Relaxed structures from a DFT study of the Al adatom on Al/Y-terminated D019 Al3Y(10-10)

They can include metastable forms and reference structures, such as a clean host or a free molecule. Learned potentials proposed many of the starting structures, and made any amorphous part.

The clean face (12 Al and 4 Y atoms), relaxed in r2SCAN with the first 8 atoms held:
16
Lattice="4.5688 0 0 0 6.2992 0 0 0 24" pbc="T T F"
Y 3.427 0 6.5
Al 3.427 3.15 6.738
Al 1.142 1.781 7.528
Al 1.142 4.518 7.528
Al 3.427 1.781 9.109
Al 3.427 4.518 9.109
Al 1.142 3.15 9.899
Y 1.142 0 10.137
Y 3.427 3.15 11.926
Al 3.427 0 12.193
Al 1.142 1.373 12.941
Al 1.142 4.927 12.941
Al 3.427 1.357 14.587
Al 3.427 4.942 14.587
Al 1.142 0 15.359
Y 1.142 3.15 15.418

A slab (48 Al and 16 Y atoms), relaxed in r2SCAN with the first 32 atoms held:
64
Lattice="9.1376 -6.2992 0 9.1376 6.2992 0 0 0 24" pbc="T T F"
Y 3.427 0 6.5
Y 7.995 0 6.5
Y 12.564 0 6.5
Y 17.133 0 6.5
Al 7.995 -3.15 6.738
Al 12.564 -3.15 6.738
Al 7.995 3.15 6.738
Al 12.564 3.15 6.738
Al 10.28 -4.518 7.528
Al 5.711 -1.781 7.528
Al 10.28 -1.781 7.528
Al 14.849 -1.781 7.528
Al 5.711 1.781 7.528
Al 10.28 1.781 7.528
Al 14.849 1.781 7.528
Al 10.28 4.518 7.528
Al 7.995 -4.518 9.109
Al 3.427 -1.781 9.109
Al 7.995 -1.781 9.109
Al 12.564 -1.781 9.109
Al 3.427 1.781 9.109
Al 7.995 1.781 9.109
Al 12.564 1.781 9.109
Al 7.995 4.518 9.109
Al 5.711 -3.15 9.899
Al 10.28 -3.15 9.899
Al 5.711 3.15 9.899
Al 10.28 3.15 9.899
Y 1.142 0 10.137
Y 5.711 0 10.137
Y 10.28 0 10.137
Y 14.849 0 10.137
Y 7.995 -3.15 11.922
Y 12.564 -3.15 11.922
Y 7.995 3.15 11.922
Y 12.564 3.15 11.922
Al 3.427 0 12.184
Al 7.995 0 12.184
Al 12.564 0 12.184
Al 17.133 0 12.184
Al 10.28 -4.92 12.935
Al 5.711 -1.379 12.935
Al 10.28 -1.379 12.935
Al 14.849 -1.379 12.935
Al 5.711 1.379 12.935
Al 10.28 1.379 12.935
Al 14.849 1.379 12.935
Al 10.28 4.92 12.935
Al 7.995 -4.936 14.586
Al 3.427 -1.363 14.586
Al 7.995 -1.363 14.586
Al 12.564 -1.363 14.586
Al 3.427 1.363 14.586
Al 7.995 1.363 14.586
Al 12.564 1.363 14.586
Al 7.995 4.936 14.586
Y 5.711 -3.15 15.423
Y 10.28 -3.15 15.423
Al 1.142 0 15.359
Al 5.711 0 15.359
Al 10.28 0 15.359
Al 14.849 0 15.359
Y 5.711 3.15 15.423
Y 10.28 3.15 15.423

A slab (49 Al and 16 Y atoms), relaxed in r2SCAN with the first 32 atoms held:
65
Lattice="9.1376 -6.2992 0 9.1376 6.2992 0 0 0 24" pbc="T T F"
Y 3.427 0 6.5
Y 7.995 0 6.5
Y 12.564 0 6.5
Y 17.133 0 6.5
Al 7.995 -3.15 6.738
Al 12.564 -3.15 6.738
Al 7.995 3.15 6.738
Al 12.564 3.15 6.738
Al 10.28 -4.518 7.528
Al 5.711 -1.781 7.528
Al 10.28 -1.781 7.528
Al 14.849 -1.781 7.528
Al 5.711 1.781 7.528
Al 10.28 1.781 7.528
Al 14.849 1.781 7.528
Al 10.28 4.518 7.528
Al 7.995 -4.518 9.109
Al 3.427 -1.781 9.109
Al 7.995 -1.781 9.109
Al 12.564 -1.781 9.109
Al 3.427 1.781 9.109
Al 7.995 1.781 9.109
Al 12.564 1.781 9.109
Al 7.995 4.518 9.109
Al 5.711 -3.15 9.899
Al 10.28 -3.15 9.899
Al 5.711 3.15 9.899
Al 10.28 3.15 9.899
Y 1.142 0 10.137
Y 5.711 0 10.137
Y 10.28 0 10.137
Y 14.849 0 10.137
Y 7.996 -3.15 11.93
Y 12.564 -3.142 11.928
Y 7.995 3.149 11.93
Y 12.564 3.141 11.925
Al 3.427 0 12.074
Al 8.002 -0.001 12.223
Al 12.564 0 12.185
Al 17.126 0 12.223
Al 10.276 -4.916 12.924
Al 5.716 -1.385 12.922
Al 5.715 1.383 12.924
Al 10.275 4.914 12.923
Al 10.282 -1.376 12.955
Al 14.846 -1.376 12.955
Al 10.282 1.376 12.955
Al 14.847 1.376 12.955
Al 3.427 -1.367 14.424
Al 3.427 1.36 14.431
Al 7.983 -4.912 14.61
Al 8.008 -1.387 14.61
Al 12.564 -1.355 14.589
Al 8.007 1.387 14.61
Al 12.564 1.357 14.589
Al 7.983 4.912 14.61
Al 1.108 -0.002 15.326
Al 5.746 -0.001 15.326
Al 10.277 0 15.381
Al 14.852 0 15.381
Y 10.333 -3.172 15.452
Y 5.658 -3.127 15.453
Y 5.658 3.127 15.451
Y 10.333 3.172 15.453
Al 3.427 -0.018 16.779

A slab (49 Al and 16 Y atoms), relaxed in r2SCAN with the first 32 atoms held:
65
Lattice="9.1376 -6.2992 0 9.1376 6.2992 0 0 0 24" pbc="T T F"
Y 3.427 0 6.5
Y 7.995 0 6.5
Y 12.564 0 6.5
Y 17.133 0 6.5
Al 7.995 -3.15 6.738
Al 12.564 -3.15 6.738
Al 7.995 3.15 6.738
Al 12.564 3.15 6.738
Al 10.28 -4.518 7.528
Al 5.711 -1.781 7.528
Al 10.28 -1.781 7.528
Al 14.849 -1.781 7.528
Al 5.711 1.781 7.528
Al 10.28 1.781 7.528
Al 14.849 1.781 7.528
Al 10.28 4.518 7.528
Al 7.995 -4.518 9.109
Al 3.427 -1.781 9.109
Al 7.995 -1.781 9.109
Al 12.564 -1.781 9.109
Al 3.427 1.781 9.109
Al 7.995 1.781 9.109
Al 12.564 1.781 9.109
Al 7.995 4.518 9.109
Al 5.711 -3.15 9.899
Al 10.28 -3.15 9.899
Al 5.711 3.15 9.899
Al 10.28 3.15 9.899
Y 1.142 0 10.137
Y 5.711 0 10.137
Y 10.28 0 10.137
Y 14.849 0 10.137
Y 7.971 -3.15 11.909
Y 12.598 -3.15 11.937
Y 8.003 3.15 11.925
Y 12.524 3.15 11.932
Al 3.417 -0.041 12.121
Al 12.555 0.041 12.121
Al 8.004 -0.015 12.16
Al 17.142 0.016 12.16
Al 5.672 -1.383 12.934
Al 14.893 -1.355 12.892
Al 5.756 1.355 12.892
Al 14.809 1.383 12.933
Al 10.297 -4.862 13.026
Al 10.297 -1.437 13.026
Al 10.261 1.338 12.997
Al 10.261 4.961 12.997
Al 7.943 -4.961 14.511
Al 7.943 -1.338 14.511
Al 12.74 -1.113 14.497
Al 3.603 1.113 14.497
Al 3.385 -1.452 14.61
Al 7.97 1.377 14.578
Al 12.523 1.452 14.61
Al 7.97 4.923 14.578
Al 11.435 -3.15 14.962
Y 5.716 -3.15 15.426
Al 10.237 -0.059 15.432
Al 5.767 -0.042 15.403
Al 14.905 0.042 15.403
Al 1.1 0.059 15.432
Y 5.622 3.15 15.354
Y 10.215 3.15 15.468
Y 9.13 -3.149 16.488
